Relaxed structures: F-43m BeSe(100) on Fm-3m CaO(100)

4 cells of BeSe(100) on 5 of CaO(100), with [01-1] along [01-3]; the film is strained by +3.9% and +3.9% in the plane and −3.3% along its normal. The learned potential PET-MAD placed the film on the substrate, for up to three pairs of terminations. DFT then relaxed up to 6 Å on each side of the interface, with the rest of the substrate held and the rest of the film rigid, and the same atoms of each slab alone.

The interface (28 Be, 40 Ca, 40 O and 28 Se atoms), relaxed in r2SCAN+rVV10:
136
Lattice="3.3892 6.7783 0 -6.7783 3.3892 0 0 0 48" pbc="T T F"
Ca -1.694 1.692 6.725
Ca -5.083 5.081 6.725
Ca -1.694 5.081 6.725
Ca 1.696 5.081 6.725
Ca -1.694 8.47 6.725
O -3.39 3.386 6.756
O -0.001 3.386 6.756
O -3.39 6.775 6.756
O -0.001 6.775 6.756
O 3.389 6.775 6.756
O -1.695 1.694 9.101
Ca -6.778 3.388 9.091
Ca -3.389 3.388 9.091
Ca 0.001 3.388 9.091
O -5.085 5.084 9.101
O -1.695 5.084 9.101
O 1.694 5.084 9.101
Ca -3.389 6.777 9.091
Ca 0.001 6.777 9.091
O -1.695 8.473 9.101
O 0 0 11.482
Ca -1.695 1.695 11.482
O -3.389 3.389 11.482
O 0 3.389 11.482
Ca -5.084 5.084 11.482
Ca -1.695 5.084 11.482
Ca 1.695 5.084 11.482
O -3.389 6.778 11.482
O 0 6.778 11.482
Ca -1.695 8.473 11.482
Ca 0 0 13.879
O -1.695 1.695 13.879
Ca -3.389 3.389 13.879
Ca 0 3.389 13.879
O -5.084 5.084 13.879
O -1.695 5.084 13.879
O 1.695 5.084 13.879
Ca -3.389 6.778 13.879
Ca 0 6.778 13.879
O -1.695 8.473 13.879
O 0 0 16.276
Ca -1.695 1.695 16.276
O -3.389 3.389 16.276
O 0 3.389 16.276
Ca -5.084 5.084 16.276
Ca -1.695 5.084 16.276
Ca 1.695 5.084 16.276
O -3.389 6.778 16.276
O 0 6.778 16.276
Ca -1.695 8.473 16.276
Ca 0 0 18.672
O -1.695 1.695 18.672
Ca -3.389 3.389 18.672
Ca 0 3.389 18.672
O -5.084 5.084 18.672
O -1.695 5.084 18.672
O 1.695 5.084 18.672
Ca -3.389 6.778 18.672
Ca 0 6.778 18.672
O -1.695 8.473 18.672
Ca -1.709 1.705 21.021
Ca -5.069 5.075 21.021
O -3.389 3.39 21.09
O -0.026 3.42 21.052
Ca -1.694 5.082 21.073
Ca 1.694 5.084 21.058
O -3.327 6.783 21.1
O -0.062 6.775 21.1
Ca -1.695 8.475 21.072
O -3.364 10.139 21.052
O -1.691 1.673 23.212
O -5.087 5.108 23.211
O 1.693 5.085 23.295
Ca -0.071 0.108 23.439
Ca 0.072 3.285 23.442
Ca -3.389 3.39 23.587
Ca -3.526 6.771 23.551
Ca 0.137 6.788 23.552
O -1.694 5.038 23.817
O -1.699 8.522 23.819
Be -1.379 4.782 25.303
Be -2.018 8.779 25.304
Se -1.71 2.735 26.175
Se -5.083 4.05 26.174
Se 0.009 6.065 26.341
Se -3.41 7.498 26.339
Be -0.007 1.697 27.428
Be -3.396 3.393 27.537
Be 1.688 5.087 27.537
Be -1.702 6.782 27.63
Se 0.845 3.365 28.736
Se 2.53 6.808 28.737
Se -2.57 5.078 28.815
Se -0.833 8.486 28.814
Be -0.854 4.224 30.015
Be -4.253 5.935 30.029
Be 0.849 7.629 30.029
Be -2.549 9.34 30.015
Se -1.701 2.546 31.268
Se -5.091 4.24 31.268
Se -0.007 5.935 31.268
Se -3.396 7.629 31.268
Be -0.007 1.698 32.514
Be -3.396 3.393 32.514
Be 1.688 5.087 32.514
Be -1.701 6.782 32.514
Se 0.841 3.393 33.761
Se -2.549 5.087 33.761
Se 2.535 6.782 33.761
Se -0.854 8.476 33.761
Be -0.854 4.24 35.008
Be -4.243 5.935 35.008
Be 0.841 7.629 35.008
Be -2.549 9.324 35.008
Se -1.701 2.546 36.254
Se -5.091 4.24 36.254
Se -0.007 5.935 36.254
Se -3.396 7.629 36.254
Be -0.007 1.699 37.494
Be -3.396 3.393 37.487
Be 1.688 5.088 37.487
Be -1.701 6.783 37.494
Se 0.843 3.398 38.732
Se -2.55 5.085 38.732
Se 2.534 6.779 38.732
Se -0.852 8.482 38.732
Be -0.854 4.242 40.002
Be -4.243 5.937 40.001
Be 0.841 7.631 40.001
Be -2.549 9.325 40.002
Se -1.596 2.496 41.287
Be -3.397 3.401 41.311
Se -5.2 4.298 41.286
Be 1.687 5.096 41.311
Se -0.116 5.992 41.286
Se -3.291 7.58 41.287

The strained slab of F-43m BeSe(100) alone (28 Be and 28 Se atoms), relaxed in r2SCAN+rVV10:
56
Lattice="3.3892 6.7783 0 -6.7783 3.3892 0 0 0 28.8" pbc="T T F"
Se -1.755 2.439 6.835
Be -0.851 4.239 6.792
Se -5.038 4.347 6.834
Se 0.046 6.042 6.834
Se -3.451 7.523 6.835
Be -2.552 9.325 6.791
Be -0.008 1.698 8.137
Be -3.397 3.394 8.136
Be 1.687 5.088 8.137
Be -1.703 6.782 8.137
Se 0.839 3.393 9.409
Se -2.55 5.088 9.409
Se 2.534 6.782 9.409
Se -0.855 8.477 9.409
Be -0.855 4.241 10.652
Be -4.244 5.935 10.653
Be 0.84 7.63 10.653
Be -2.549 9.324 10.652
Se -1.702 2.546 11.896
Se -5.091 4.24 11.896
Se -0.008 5.935 11.896
Se -3.397 7.63 11.896
Be -0.008 1.699 13.142
Be -3.397 3.393 13.142
Be 1.687 5.088 13.142
Be -1.702 6.782 13.142
Se 0.84 3.393 14.389
Se -2.55 5.088 14.389
Se 2.534 6.782 14.389
Se -0.855 8.477 14.389
Be -0.855 4.24 15.635
Be -4.244 5.935 15.635
Be 0.84 7.63 15.635
Be -2.55 9.324 15.635
Se -1.702 2.546 16.882
Se -5.091 4.24 16.882
Se -0.008 5.935 16.882
Se -3.397 7.63 16.882
Be -0.008 1.699 18.122
Be -3.397 3.393 18.115
Be 1.687 5.088 18.115
Be -1.702 6.783 18.122
Se 0.842 3.398 19.36
Se -2.551 5.085 19.359
Se 2.533 6.78 19.359
Se -0.853 8.482 19.36
Be -0.855 4.242 20.63
Be -4.244 5.937 20.629
Be 0.84 7.632 20.629
Be -2.55 9.326 20.63
Se -1.597 2.496 21.914
Be -3.397 3.402 21.939
Se -5.201 4.298 21.914
Be 1.686 5.096 21.939
Se -0.117 5.992 21.914
Se -3.292 7.58 21.914

The interface (28 Be, 40 Ca, 40 O and 28 Se atoms), relaxed in r2SCAN+rVV10:
136
Lattice="3.3892 6.7783 0 -6.7783 3.3892 0 0 0 50.4" pbc="T T F"
Ca -1.694 1.692 6.542
Ca -5.083 5.081 6.542
Ca -1.694 5.081 6.542
Ca 1.696 5.081 6.542
Ca -1.694 8.47 6.542
O -3.39 3.386 6.573
O -0.001 3.386 6.573
O -3.39 6.775 6.573
O -0.001 6.775 6.573
O 3.389 6.775 6.573
O -1.695 1.694 8.918
Ca -6.778 3.388 8.908
Ca -3.389 3.388 8.908
Ca 0.001 3.388 8.908
O -5.085 5.084 8.918
O -1.695 5.084 8.918
O 1.694 5.084 8.918
Ca -3.389 6.777 8.908
Ca 0.001 6.777 8.908
O -1.695 8.473 8.918
O 0 0 11.3
Ca -1.695 1.695 11.3
O -3.389 3.389 11.3
O 0 3.389 11.3
Ca -5.084 5.084 11.3
Ca -1.695 5.084 11.3
Ca 1.695 5.084 11.3
O -3.389 6.778 11.3
O 0 6.778 11.3
Ca -1.695 8.473 11.3
Ca 0 0 13.696
O -1.695 1.695 13.696
Ca -3.389 3.389 13.696
Ca 0 3.389 13.696
O -5.084 5.084 13.696
O -1.695 5.084 13.696
O 1.695 5.084 13.696
Ca -3.389 6.778 13.696
Ca 0 6.778 13.696
O -1.695 8.473 13.696
O 0 0 16.093
Ca -1.695 1.695 16.093
O -3.389 3.389 16.093
O 0 3.389 16.093
Ca -5.084 5.084 16.093
Ca -1.695 5.084 16.093
Ca 1.695 5.084 16.093
O -3.389 6.778 16.093
O 0 6.778 16.093
Ca -1.695 8.473 16.093
Ca 0 0 18.489
O -1.695 1.695 18.489
Ca -3.389 3.389 18.489
Ca 0 3.389 18.489
O -5.084 5.084 18.489
O -1.695 5.084 18.489
O 1.695 5.084 18.489
Ca -3.389 6.778 18.489
Ca 0 6.778 18.489
O -1.695 8.473 18.489
Ca -1.696 1.695 20.875
O -6.777 3.389 20.89
O -3.393 3.388 20.889
O 0.001 3.391 20.882
Ca -5.082 5.083 20.877
Ca -1.697 5.084 20.875
Ca 1.699 5.085 20.873
O -3.387 6.779 20.891
O -0.001 6.78 20.889
Ca -1.697 8.474 20.884
O -1.697 1.706 23.202
Ca -0.002 3.392 23.222
O -5.096 5.09 23.209
O -1.683 5.083 23.203
O 1.702 5.078 23.198
Ca 0.001 6.779 23.239
O -1.697 8.47 23.237
Ca -0.002 0.011 23.253
Ca -3.392 3.383 23.253
Ca -3.385 6.772 23.255
Se -3.383 4.844 26.184
Se 1.629 6.315 26.187
Be -2.152 4.172 27.694
Be -4.668 5.372 27.701
Be 0.449 7.069 27.698
Be -3.88 9.178 27.708
Se -2.557 2.227 28.77
Se -5.963 3.894 28.781
Se -0.861 5.614 28.813
Se -4.263 7.278 28.823
Be -4.27 3.033 30.05
Be -0.86 1.392 30.051
Be 0.812 4.729 30.074
Be -2.55 6.469 30.076
Se -0.025 3.055 31.319
Se -3.413 4.747 31.3
Se 1.674 6.453 31.299
Se -1.714 8.146 31.317
Be -1.717 3.906 32.555
Be -5.106 5.6 32.555
Be -0.023 7.295 32.555
Be -3.412 8.989 32.555
Se -2.564 2.211 33.802
Se -5.954 3.906 33.802
Se -0.87 5.6 33.802
Se -4.259 7.295 33.802
Be -0.87 1.364 35.048
Be -4.259 3.058 35.048
Be 0.825 4.753 35.048
Be -2.564 6.448 35.048
Se -0.023 3.058 36.295
Se -3.412 4.753 36.295
Se 1.672 6.448 36.295
Se -1.717 8.142 36.295
Be -1.717 3.906 37.541
Be -5.106 5.6 37.541
Be -0.023 7.295 37.541
Be -3.412 8.989 37.541
Se -2.565 2.213 38.767
Se -5.954 3.907 38.783
Se -0.87 5.602 38.783
Se -4.259 7.296 38.767
Be -0.896 1.378 40.013
Be -4.234 3.047 40.013
Be 0.849 4.742 40.013
Be -2.591 6.462 40.013
Se -0.022 3.062 41.27
Se -3.414 4.756 41.27
Se 1.67 6.451 41.27
Se -1.717 8.145 41.27
Be -1.492 4.361 42.364
Be -5.335 5.148 42.367
Be -0.252 6.843 42.367
Be -3.186 9.444 42.364
Se -5.966 3.912 43.886
Se -0.882 5.606 43.886

The strained slab of F-43m BeSe(100) alone (28 Be and 28 Se atoms), relaxed in r2SCAN+rVV10:
56
Lattice="3.3892 6.7783 0 -6.7783 3.3892 0 0 0 30.72" pbc="T T F"
Se -3.416 4.746 6.502
Se 1.668 6.441 6.502
Be -2.17 4.124 8.006
Be -4.661 5.37 8.006
Be 0.423 7.064 8.006
Be -3.864 9.208 8.006
Se -2.567 2.205 9.117
Se -5.957 3.899 9.117
Se -0.873 5.593 9.117
Se -4.262 7.288 9.117
Be -0.86 1.383 10.382
Be -4.274 3.026 10.382
Be 0.809 4.721 10.382
Be -2.554 6.467 10.382
Se -0.024 3.051 11.636
Se -3.414 4.746 11.616
Se 1.67 6.441 11.616
Se -1.719 8.135 11.636
Be -1.719 3.899 12.868
Be -5.108 5.593 12.868
Be -0.024 7.288 12.868
Be -3.413 8.983 12.868
Se -2.566 2.204 14.115
Se -5.955 3.899 14.115
Se -0.871 5.593 14.115
Se -4.261 7.288 14.115
Be -0.871 1.357 15.362
Be -4.261 3.052 15.362
Be 0.823 4.746 15.362
Be -2.566 6.441 15.362
Se -0.024 3.052 16.608
Se -3.413 4.746 16.608
Se 1.671 6.441 16.608
Se -1.719 8.135 16.608
Be -1.719 3.899 17.855
Be -5.108 5.593 17.855
Be -0.024 7.288 17.855
Be -3.413 8.983 17.855
Se -2.566 2.206 19.081
Se -5.955 3.9 19.096
Se -0.872 5.595 19.096
Se -4.261 7.29 19.081
Be -0.897 1.371 20.327
Be -4.236 3.041 20.326
Be 0.848 4.735 20.326
Be -2.592 6.455 20.327
Se -0.024 3.055 21.583
Se -3.415 4.75 21.583
Se 1.668 6.444 21.583
Se -1.718 8.139 21.583
Be -1.493 4.354 22.678
Be -5.337 5.141 22.68
Be -0.253 6.836 22.68
Be -3.188 9.438 22.678
Se -5.967 3.905 24.199
Se -0.884 5.6 24.199
